Relaxed structures from a DFT study of tmm adsorbed on N-terminated ε-TaN(10-11)

They can include metastable forms and reference structures, such as a clean host or a free molecule. Learned potentials proposed many of the starting structures, and made any amorphous part.

A slab (C4H6N48Ta48), relaxed in rev-vdW-DF2 with the first 56 atoms held:
106
Lattice="10.7408 0 0 0 10.4199 0 0 0 25" pbc="T T F"
N 3.712 1.023 6
N 9.083 3.628 6
N 3.712 6.233 6
N 9.083 8.838 6
Ta 5.541 0 6.553
Ta 0.17 2.605 6.553
Ta 5.541 5.21 6.553
Ta 0.17 7.815 6.553
Ta 2.224 0 6.961
N 7.594 0.559 6.961
Ta 7.594 2.605 6.961
N 2.224 3.164 6.961
Ta 2.224 5.21 6.961
N 7.594 5.769 6.961
Ta 7.594 7.815 6.961
N 2.224 8.374 6.961
Ta 9.648 0 7.369
Ta 4.277 2.605 7.369
Ta 9.648 5.21 7.369
Ta 4.277 7.815 7.369
N 0.735 1.023 7.922
N 6.106 3.628 7.922
N 0.735 6.233 7.922
N 6.106 8.838 7.922
N 5.292 1.023 8.447
N 10.662 3.628 8.447
N 5.292 6.233 8.447
N 10.662 8.838 8.447
Ta 7.12 0 9
Ta 1.75 2.605 9
Ta 7.12 5.21 9
Ta 1.75 7.815 9
Ta 3.803 0 9.408
N 9.174 0.559 9.408
Ta 9.174 2.605 9.408
N 3.803 3.164 9.408
Ta 3.803 5.21 9.408
N 9.174 5.769 9.408
Ta 9.174 7.815 9.408
N 3.803 8.374 9.408
Ta 0.486 0 9.816
Ta 5.857 2.605 9.816
Ta 0.486 5.21 9.816
Ta 5.857 7.815 9.816
N 2.315 1.023 10.369
N 7.685 3.628 10.369
N 2.315 6.233 10.369
N 7.685 8.838 10.369
N 6.872 1.023 10.894
N 1.501 3.628 10.894
N 6.872 6.233 10.894
N 1.501 8.838 10.894
Ta 8.7 0 11.447
Ta 3.33 2.605 11.447
Ta 8.7 5.21 11.447
Ta 3.33 7.815 11.447
Ta 0.017 2.596 11.842
N 5.384 3.15 11.846
Ta 5.394 5.191 11.842
Ta 0.01 7.809 11.84
N 0.023 0.555 11.855
N 0.009 5.77 11.854
N 5.37 8.372 11.863
Ta 5.383 10.412 11.855
Ta 7.441 2.603 12.254
Ta 2.066 5.212 12.264
Ta 7.425 7.814 12.271
Ta 2.082 10.418 12.282
N 3.89 1.026 12.8
N 9.275 3.629 12.788
N 3.918 6.228 12.796
N 9.267 8.836 12.788
N 8.421 1.005 13.317
N 3.042 3.607 13.309
N 8.421 6.214 13.333
N 3.049 8.787 13.447
Ta 10.354 0.022 13.93
Ta 4.972 2.596 13.908
Ta 10.345 5.232 13.935
Ta 4.993 7.791 13.935
Ta 6.878 0.016 14.246
Ta 6.892 5.166 14.246
N 1.602 0.626 14.27
Ta 1.49 2.626 14.26
N 7.005 3.168 14.302
N 1.642 5.772 14.329
N 7.006 8.41 14.331
Ta 1.488 7.779 14.394
Ta 9.093 2.639 14.59
Ta 3.738 5.185 14.579
Ta 9.091 7.865 14.595
Ta 3.668 0.025 14.711
N 5.409 1.001 15.113
N 5.399 6.097 15.142
N 10.733 3.583 15.161
N 10.668 8.843 15.178
C 4.586 8.821 16.205
H 4.883 7.761 16.252
C 2.26 7.998 16.593
H 5.364 9.454 16.642
C 3.241 9.066 16.704
H 2.696 7.013 16.823
C 2.921 10.418 16.946
H 1.899 0.277 17.206
H 1.349 8.172 17.174
H 3.716 0.658 17.31

A slab (C4H6N48Ta48), relaxed in rev-vdW-DF2 with the first 56 atoms held:
106
Lattice="10.7408 0 0 0 10.4199 0 0 0 25" pbc="T T F"
N 3.712 1.023 6
N 9.083 3.628 6
N 3.712 6.233 6
N 9.083 8.838 6
Ta 5.541 0 6.553
Ta 0.17 2.605 6.553
Ta 5.541 5.21 6.553
Ta 0.17 7.815 6.553
Ta 2.224 0 6.961
N 7.594 0.559 6.961
Ta 7.594 2.605 6.961
N 2.224 3.164 6.961
Ta 2.224 5.21 6.961
N 7.594 5.769 6.961
Ta 7.594 7.815 6.961
N 2.224 8.374 6.961
Ta 9.648 0 7.369
Ta 4.277 2.605 7.369
Ta 9.648 5.21 7.369
Ta 4.277 7.815 7.369
N 0.735 1.023 7.922
N 6.106 3.628 7.922
N 0.735 6.233 7.922
N 6.106 8.838 7.922
N 5.292 1.023 8.447
N 10.662 3.628 8.447
N 5.292 6.233 8.447
N 10.662 8.838 8.447
Ta 7.12 0 9
Ta 1.75 2.605 9
Ta 7.12 5.21 9
Ta 1.75 7.815 9
Ta 3.803 0 9.408
N 9.174 0.559 9.408
Ta 9.174 2.605 9.408
N 3.803 3.164 9.408
Ta 3.803 5.21 9.408
N 9.174 5.769 9.408
Ta 9.174 7.815 9.408
N 3.803 8.374 9.408
Ta 0.486 0 9.816
Ta 5.857 2.605 9.816
Ta 0.486 5.21 9.816
Ta 5.857 7.815 9.816
N 2.315 1.023 10.369
N 7.685 3.628 10.369
N 2.315 6.233 10.369
N 7.685 8.838 10.369
N 6.872 1.023 10.894
N 1.501 3.628 10.894
N 6.872 6.233 10.894
N 1.501 8.838 10.894
Ta 8.7 0 11.447
Ta 3.33 2.605 11.447
Ta 8.7 5.21 11.447
Ta 3.33 7.815 11.447
Ta 0.02 2.583 11.836
Ta 5.374 5.209 11.831
Ta 5.395 10.409 11.85
N 0.005 0.541 11.853
N 5.389 3.167 11.858
N -0.001 5.77 11.852
Ta 0.013 7.808 11.858
N 5.389 8.367 11.853
Ta 7.459 2.601 12.276
Ta 2.052 5.214 12.261
Ta 7.436 7.81 12.276
Ta 2.067 10.416 12.256
N 3.907 1.023 12.791
N 9.293 3.625 12.8
N 3.89 6.234 12.784
N 9.258 8.832 12.807
N 3.054 3.612 13.318
N 3.059 8.825 13.313
N 8.432 1.012 13.388
N 8.4 6.183 13.409
Ta 4.978 2.638 13.933
Ta 10.345 5.191 13.921
Ta 4.976 7.833 13.932
Ta 10.345 10.396 13.931
Ta 1.536 2.546 14.213
Ta 1.519 7.835 14.246
Ta 6.861 -0.001 14.266
N 1.629 0.53 14.319
N 6.986 3.212 14.288
N 1.627 5.827 14.308
N 6.999 8.399 14.322
Ta 6.828 5.203 14.351
Ta 3.725 0.034 14.59
Ta 3.699 5.258 14.59
Ta 9.062 7.824 14.633
Ta 9.084 2.675 14.707
N 0.123 3.547 15.06
N 0.02 8.758 15.149
N 5.373 0.981 15.152
N 5.243 6.254 15.177
C 9.774 5.91 16.146
C 8.695 4.95 16.485
C 7.391 5.547 16.518
H 0.031 5.655 16.527
H 9.538 6.9 16.628
C 8.831 3.535 16.816
H 7.337 6.614 16.778
H 6.599 4.973 17.014
H 7.942 3.152 17.335
H 9.763 3.26 17.322
